Relaxed structures: Ia-3d Y3Al5O12(110) on F-43m InAs(110)

1 cell of Y3Al5O12(110) on 4 of InAs(110), with [1-11] along [1-1-1]; the film is strained by +1.6% and +1.6% in the plane and −0.9% along its normal. The learned potential PET-MAD placed the film on the substrate, for up to three pairs of terminations. DFT then relaxed up to 6 Å on each side of the interface, with the rest of the substrate held and the rest of the film rigid, and the same atoms of each slab alone.

The strained slab of Ia-3d Y3Al5O12(110) alone (50 Al, 120 O and 30 Y atoms), relaxed in r2SCAN+rVV10:
200
Lattice="8.6093 6.0877 0 -8.6093 6.0877 0 0 0 34.56" pbc="T T F"
O -5.885 5.156 6.632
Al -6.99 6.306 7.294
Y 1.487 9.539 7.299
O 0.242 11.325 7.37
O -1.911 5.795 7.576
O -4.165 7.367 7.62
Y -3.928 5.163 7.908
O 4.907 8.555 7.895
O -2.249 10.373 7.955
Y -2.157 7.949 8.115
O 1.739 1.604 8.224
Al -2.066 2.124 8.257
O -0.821 3.272 8.366
O 3.418 3.82 8.395
Al 4.801 4.795 8.371
O 0.683 6.028 8.725
O -0.042 8.973 8.66
O 2.895 9.727 8.902
Al -0.8 11.051 8.938
Al -0.903 5.101 8.971
Al -5.174 8.098 8.973
O 7.148 6.787 9.064
O 4.315 6.253 9.164
Al 3.747 8.058 9.256
O -4.971 6.143 9.725
O -2.582 4.57 9.86
Y 2.267 5.051 9.902
O -1.296 6.886 9.882
Al 0.348 7.617 9.85
O -3.498 8.444 9.902
O 0.78 11.483 9.935
Y 0.307 2.055 10.001
O 2.189 7.496 10.011
Al -6.13 4.902 10.111
O 2.451 2.554 10.523
O 0.165 4.297 10.549
O -1.649 10.657 10.625
O 4.525 8.377 10.806
Al -2.835 3.461 11.195
Y -3.037 6.476 11.151
Al -2.923 9.511 11.172
Y 5.698 6.449 11.257
O -1.59 2.258 11.547
O 4.431 4.592 11.572
O 0.259 8.455 11.602
O 2.504 10.371 11.74
Y 0.304 10.975 12.129
O 0.758 1.244 12.185
Al 2.418 1.887 12.159
Al 0.298 4.926 12.188
O 1.97 5.537 12.183
Y 2.382 7.955 12.201
O -3.362 4.579 12.436
O -2.496 8.345 12.421
O -0.938 6.131 12.586
O -4.964 6.742 12.55
O 7.152 6.144 13.049
O 4.211 6.723 13.05
Al -0.776 1.868 13.218
Al -5.08 4.913 13.218
Al 3.529 4.912 13.218
Al -0.776 7.957 13.219
O 2.846 3.101 13.388
O -0.094 3.68 13.387
O 3.368 9.187 13.895
O -0.614 9.77 13.896
O -6.795 5.28 14.047
O 0.939 7.589 14.047
O -2.33 2.471 14.201
O 5.084 4.309 14.202
Y -1.86 4.913 14.265
Al 6.757 4.905 14.258
Y -3.999 7.954 14.265
Al 4.605 7.963 14.258
O -4.053 5.521 14.723
O -1.802 7.347 14.722
O 0.078 1.494 14.898
O 2.674 5.287 14.899
Y 1.378 3.391 15.316
Al -7.237 6.438 15.317
Al 1.377 6.429 15.317
Y 1.378 9.478 15.316
O 0.083 5.287 15.737
O -5.941 7.58 15.736
O 6.804 5.526 15.911
O 4.557 7.343 15.912
Y -1.856 1.866 16.367
O -2.326 4.31 16.431
Al -4.002 4.905 16.377
Y 4.61 4.914 16.367
Al -1.854 7.963 16.376
O -3.531 8.556 16.431
O 1.815 7.592 16.587
O 0.937 11.363 16.586
O -0.614 9.183 16.738
O 3.367 9.773 16.738
O -0.09 3.098 17.246
O 2.841 3.68 17.245
Al -0.776 4.911 17.415
Al -5.081 7.955 17.415
Al 3.529 7.956 17.415
Al -0.776 10.999 17.416
O -4.394 6.143 17.585
O -1.464 6.724 17.586
O 3.691 6.139 18.093
O 7.67 6.728 18.094
O 6.119 4.548 18.244
O 5.242 8.32 18.245
O 0.774 5.513 18.399
O -6.631 7.353 18.399
Al 0.302 1.861 18.455
Y -6.162 4.91 18.464
Al 2.45 4.918 18.454
Y 0.306 7.957 18.463
O 2.5 8.57 18.919
O 0.253 10.387 18.919
O -1.634 4.537 19.095
O -4.223 8.331 19.093
Al -2.929 3.395 19.513
Y -2.929 6.435 19.513
Y 5.681 6.435 19.514
Al -2.927 9.474 19.513
O -4.225 4.537 19.934
O -1.631 8.33 19.932
O 0.252 2.476 20.11
O 2.502 4.303 20.109
Y 2.447 1.869 20.565
Y 0.305 4.911 20.564
O -6.634 5.515 20.629
O 0.778 7.353 20.628
Al 2.451 7.95 20.573
Al 0.301 11.006 20.573
O -2.489 2.236 20.783
O 5.244 4.545 20.784
O 7.673 6.143 20.935
O 3.689 6.726 20.934
O -1.457 6.144 21.443
O -4.398 6.723 21.444
Al -0.776 1.869 21.613
Al -5.08 4.912 21.613
Al 3.529 4.913 21.612
Al -0.776 7.956 21.613
O 2.846 9.189 21.782
O -0.094 9.768 21.781
O 3.368 3.099 22.289
O -0.614 3.682 22.29
O 0.939 1.501 22.442
O 1.814 5.28 22.441
O -3.515 4.255 22.648
Al -4.017 7.972 22.647
O -2.342 8.582 22.625
Al -1.842 4.91 22.684
Y 6.75 4.91 22.7
Y 4.612 7.908 22.706
O 4.579 5.54 23.142
O -5.902 5.34 23.217
O 6.78 7.355 23.172
O 0.097 7.598 23.268
Y 1.418 9.462 23.58
Y 1.358 3.386 23.739
Al 1.372 6.449 23.665
Al -7.177 6.455 23.706
O 0.194 11.32 24.045
O 2.715 7.533 24.08
O -1.819 5.602 24.312
O -4.131 7.344 24.288
Y -4.097 5.104 24.683
Y -2.003 8.08 24.828
Al -1.708 1.743 24.881
Al 4.612 4.987 24.866
O -2.298 10.468 24.906
O 1.856 1.499 24.98
O 0.872 5.365 24.956
O -0.606 3.112 25.131
O 3.333 3.759 25.091
O 5.242 8.453 25.32
O 2.833 9.721 25.3
O -0.133 9.166 25.583
Al -0.805 4.899 25.814
Al 3.399 7.907 25.848
Al -0.4 11.052 25.753
O 7.621 6.638 25.925
Al -5.225 8.133 25.899
O 4.034 6.169 26.028
O -2.568 4.705 26.564
Al 0.354 7.856 26.585
O -3.483 8.163 26.586
O -4.988 5.946 26.712
O -1.041 6.845 26.675
Y 2.248 4.905 26.811
Al -6.001 4.465 26.868
O 1.925 7.359 26.857
O 0.933 11.047 27
Y 0.202 2.146 27.124
Al -3.071 3.066 27.105
O 0.204 4.409 27.242
O 2.422 2.712 27.302
O 3.809 9.258 27.495
Y -3.097 6.47 27.645
O -1.782 2.356 27.934
